Relaxed structures: amorphous Si75K25 oxide

A learned potential made each cell by melting and quenching, and DFT then relaxed it at 0 K.

A cell of the glass, with its volume free (K8O60Si28), relaxed in r2SCAN+rVV10:
96
Lattice="11.7176 0 0 0 11.7176 0 0 0 11.7176" pbc="T T T"
Si 9.729 1.061 0.107
K 10.174 4.059 0.124
O 6.139 7.11 0.201
O 2.196 0.942 0.301
O 9.579 11.149 0.299
Si 0.812 0.122 0.403
Si 3.838 0.955 0.454
O 10.712 6.519 0.79
O 4.19 11.093 0.797
O 3.767 6.222 1.174
O 7.573 9.759 1.2
Si 5.067 7.054 1.443
K 1.598 7.551 1.374
O 9.392 1.726 1.609
O 4.641 8.642 1.698
O 4.168 1.905 1.773
O 0.475 11.435 1.927
Si 4.451 10.168 2.096
Si 7.327 10.313 2.706
O 5.956 6.578 2.792
O 5.783 10.775 2.811
K 9.001 6.854 3.04
Si 9.172 1.167 3.101
O 3.149 10.309 3.063
O 8.362 11.483 3.059
Si 3.897 2.289 3.32
Si 0.066 11.58 3.446
O 2.636 3.357 3.458
O 10.664 0.985 3.718
O 7.529 9.123 3.814
O 11.162 10.156 3.97
O 8.346 2.16 4.07
O 3.827 0.893 4.158
O 4.877 3.277 4.193
O 1.371 0.174 4.325
O 3.939 5.778 4.302
Si 5.391 6.485 4.331
Si 2.884 11.321 4.305
Si 3.51 4.213 4.644
O 5.293 8.056 4.824
Si 6.588 8.951 5.157
O 9.007 5.76 5.392
O 6.333 5.811 5.471
Si 10.773 10.05 5.536
O 6.135 10.417 5.626
O 3.141 10.455 5.632
Si 8.02 2.257 5.656
O 10.034 8.639 5.748
O 9.786 11.261 6.009
O 6.979 1.108 6.139
O 7.368 3.632 6.062
O 2.876 4.147 6.065
Si 7.752 5.219 6.141
O 7.485 8.263 6.316
O 0.387 10.135 6.449
O 9.414 2.071 6.499
Si 6.143 11.597 6.713
K 0.953 5.745 6.765
Si 8.97 8.374 6.939
O 4.626 0.206 7.165
Si 9.957 0.713 7.155
Si 3.475 10.77 7.174
O 11.515 0.728 7.597
K 4.637 5.126 7.632
O 7.788 5.331 7.848
Si 0.639 11.067 7.76
O 9.469 7.18 7.866
O 2.194 11.423 7.917
O 2.794 6.952 8.046
O 3.937 9.446 7.964
O 8.962 9.581 8.016
O 6.76 11.053 8.11
O 9.098 0.359 8.483
Si 8.204 10.766 8.763
Si 8.462 6.415 8.888
Si 3.392 8.133 8.866
O 0.122 10.182 9.004
O 7.23 7.247 9.527
K 6.699 2.729 9.813
O 4.703 7.798 9.8
O 2.324 8.871 9.909
O 5.565 5.208 10.087
O 9.526 6.162 10.146
Si 0.802 9.32 10.196
K 5.134 10.527 10.186
Si 5.861 6.739 10.337
O 7.833 10.408 10.298
O 11.632 7.993 10.492
O 8.919 1.911 10.805
O 4.61 1.462 10.911
Si 10.304 7.264 11.18
O 9.295 8.528 11.41
O 0.879 10.361 11.441
O 11.377 1.144 11.602
K 3.739 4.089 11.573
Si 8.593 9.932 11.665

A cell of the glass, with its volume free (K10O63Si29), relaxed in r2SCAN+rVV10:
102
Lattice="12.184 0 0 0 12.184 0 0 0 12.184" pbc="T T T"
O 6.743 0.018 0.102
Si 6.395 1.64 0.126
O 8.893 10.474 0.179
O 1.985 11.587 0.16
K 2.438 1.909 0.253
O 11.544 10.755 0.272
Si 0.971 10.434 0.434
Si 7.301 10.743 0.456
Si 10.137 11.482 0.468
O 11.246 5.109 0.661
Si 0.682 5.112 0.761
O 5.741 7.401 0.752
K 3.245 7.878 0.998
O 9.778 2.291 1.435
O 1.106 6.495 1.569
O 6.356 2.17 1.673
O 1.124 3.899 1.79
O 8.774 5.336 1.839
K 8.519 7.996 1.835
O 1.171 9.812 1.961
O 6.999 10.434 2.013
O 9.911 11.959 2.006
Si 10.308 5.233 2.057
K 6.169 5.165 2.411
Si 9.728 1.238 2.691
O 10.952 6.633 2.735
Si 0.348 6.726 3.041
O 10.988 4.082 3.063
Si 6.693 1.803 3.225
Si 0.415 4.001 3.272
O 8.315 1.449 3.411
O 3.204 8.957 3.414
Si 1.641 9.375 3.43
O 6.01 0.303 3.48
Si 6.571 10.971 3.486
O 10.946 1.3 3.749
O 0.8 8.035 3.812
O 0.854 5.433 3.934
O 0.908 2.75 4.133
O 5.467 9.965 4.066
O 8.993 8.443 4.228
O 6.269 2.898 4.256
O 5.073 7.239 4.354
Si 4.506 8.695 4.419
O 7.892 10.965 4.428
O 1.355 10.408 4.61
Si 12.05 1.725 4.831
Si 8.623 9.653 5.119
O 0.73 0.513 5.426
K 7.488 6.54 5.433
Si 1.376 11.311 5.934
O 11.332 2.549 6.041
O 3.928 9.052 5.965
O 9.79 10.366 6.057
K 7.079 1.28 6.189
O 7.46 9.19 6.227
O 2.919 11.449 6.487
K 2.898 6.368 6.72
Si 4.014 10.337 6.949
O 9.892 0.683 7.012
O 5.538 10.948 6.993
O 0.526 10.619 7.125
Si 9.566 11.31 7.341
Si 11.024 1.782 7.429
Si 6.891 10.105 7.417
O 7.986 11.269 7.771
O 0.249 1.215 7.973
O 7.326 6.452 8.034
O 3.757 9.86 8.495
O 10.398 2.701 8.6
O 4.785 7.356 8.604
O 6.628 9.113 8.648
Si 12.099 10.571 8.634
O 10.51 10.891 8.571
Si 6.455 7.464 8.829
O 2.094 5.199 8.981
O 0.005 9.083 9.234
Si 1.025 0.982 9.424
Si 3.871 8.474 9.362
O 2.356 8 9.507
O 2.536 1.337 9.566
K 3.972 3.454 9.635
O 0.68 11.568 9.647
O 11.78 4.531 9.76
Si 11.189 3.06 9.989
Si 0.98 5.357 10.057
K 8.991 5.688 10.223
Si 0.955 8.296 10.265
O 0.1 1.95 10.418
O 0.332 6.826 10.468
O 6.701 7.31 10.455
K 4.081 11.706 10.727
O 4.46 8.669 10.861
O 10.068 3.188 11.135
O 5.088 1.967 11.507
O 1.488 4.842 11.581
Si 5.903 8.185 11.594
O 9.913 0.59 11.675
O 7.795 2.287 11.727
O 1.19 9.081 11.654
O 6.588 9.657 11.714
Si 9.355 2.076 12.064
